Relaxed structures from a DFT study of gaseous Si(OMe)3(O2CH); name: (formato)trimethoxysilane

They can include metastable forms and fragments. An ion may have rearranged or come apart. Learned potentials proposed many of the starting structures.

The neutral form of Si(OMe)3(O2CH) (4 C, 10 H, 5 O and 1 Si atoms, singlet), relaxed in ωB97X-D3(BJ):
20
pbc="F F F"
Si 0.307 0.296 0.106
C -2.074 1.356 -0.655
O -0.656 1.42 -0.532
H -2.548 1.859 0.2
H -2.424 0.314 -0.69
H -2.358 1.87 -1.586
C 2.133 0.567 -1.805
O 1.825 0.508 -0.419
H 3.222 0.682 -1.909
H 1.823 -0.357 -2.323
H 1.635 1.425 -2.284
C 0.195 -2.37 0.333
O -0.3 -1.17 -0.241
H -0.098 -2.448 1.393
H -0.24 -3.22 -0.214
H 1.295 -2.428 0.262
O 0.537 0.448 1.766
C -0.489 0.422 2.621
O -1.644 0.295 2.31
H -0.14 0.532 3.667

The cation of Si(OMe)3(O2CH) (4 C, 10 H, 5 O and 1 Si atoms, charge +1, doublet), relaxed in ωB97X-D3(BJ):
20
pbc="F F F"
Si -0.209 0.004 0.123
C -2.026 1.657 -1.108
O -0.708 1.286 -0.654
H -2.512 2.27 -0.337
H -2.626 0.76 -1.316
H -1.904 2.246 -2.026
C 2.18 0.356 -1.276
O 1.429 -0.215 -0.189
H 1.894 1.403 -1.437
H 3.244 0.255 -1.028
H 1.951 -0.249 -2.169
C -1.011 -2.595 0.549
O -1.082 -1.297 -0.069
H -1.853 -3.184 0.165
H -0.065 -3.087 0.283
H -1.097 -2.499 1.641
O -0.035 0.328 1.804
C 1.113 0.73 2.229
O 2.135 0.781 1.53
H 1.181 1.048 3.286

The anion of Si(OMe)3(O2CH) (4 C, 10 H, 5 O and 1 Si atoms, charge -1, doublet), relaxed in ωB97X-D3(BJ):
20
pbc="F F F"
Si 0.077 0.101 0.418
C -1.981 1.085 -1.036
O -0.644 1.222 -0.657
H -2.667 1.156 -0.17
H -2.17 0.114 -1.535
H -2.243 1.891 -1.749
C 2.002 1.673 -0.683
O 1.589 0.824 0.352
H 3.087 1.859 -0.568
H 1.828 1.231 -1.681
H 1.475 2.644 -0.661
C 0.24 -2.526 -0.306
O -0.108 -1.206 -0.624
H -0.363 -2.926 0.528
H 0.066 -3.156 -1.2
H 1.302 -2.621 -0.014
O 0.628 -0.883 1.87
C -0.517 -0.556 2.503
O -1.142 0.328 1.645
H -0.461 -0.252 3.57

The neutral form of Si(OMe)2(O2CH) (3 C, 7 H, 4 O and 1 Si atoms, doublet), relaxed in ωB97X-D3(BJ):
15
pbc="F F F"
Si -0.141 0.519 0.01
C 2.249 0.352 -1.294
O 1.144 1.078 -0.766
H 2.2 -0.711 -1.016
H 3.178 0.79 -0.9
H 2.248 0.442 -2.391
C -0.975 -1.87 0.843
O 0.018 -1.078 0.192
H -1.116 -1.54 1.885
H -1.938 -1.801 0.312
H -0.633 -2.914 0.838
O -0.603 1.378 1.372
C -1.809 1.639 0.714
O -1.633 1.047 -0.541
H -2.189 2.671 0.74

The cation of Si(OMe)2(O2CH) (3 C, 7 H, 4 O and 1 Si atoms, charge +1, singlet), relaxed in ωB97X-D3(BJ):
15
pbc="F F F"
Si -0.075 0.42 -0.034
C 2.371 0.4 -1.348
O 1.16 0.979 -0.801
H 2.379 -0.686 -1.188
H 3.222 0.871 -0.842
H 2.392 0.631 -2.421
C -1.123 -1.976 0.943
O -0.178 -1.107 0.282
H -1.225 -1.677 1.996
H -2.092 -1.928 0.427
H -0.719 -2.993 0.882
O -0.583 1.508 1.281
C -1.585 1.821 0.548
O -1.586 1.194 -0.569
H -2.358 2.544 0.845

The anion of Si(OMe)2(O2CH) (3 C, 7 H, 4 O and 1 Si atoms, charge -1, singlet), relaxed in ωB97X-D3(BJ):
15
pbc="F F F"
Si 0.999 0.286 0.601
C 1.156 -1.482 -1.482
O 1.814 -0.648 -0.557
H 1.899 -1.878 -2.199
H 0.383 -0.931 -2.048
H 0.663 -2.335 -0.981
C -1.24 -0.5 1.874
O -0.164 -0.896 1.073
H -0.934 0.216 2.666
H -1.679 -1.385 2.373
H -2.038 -0.012 1.279
O -0.16 1.129 -0.563
C -0.22 2.425 -0.658
O -0.954 3.049 -1.409
H 0.476 2.963 0.031
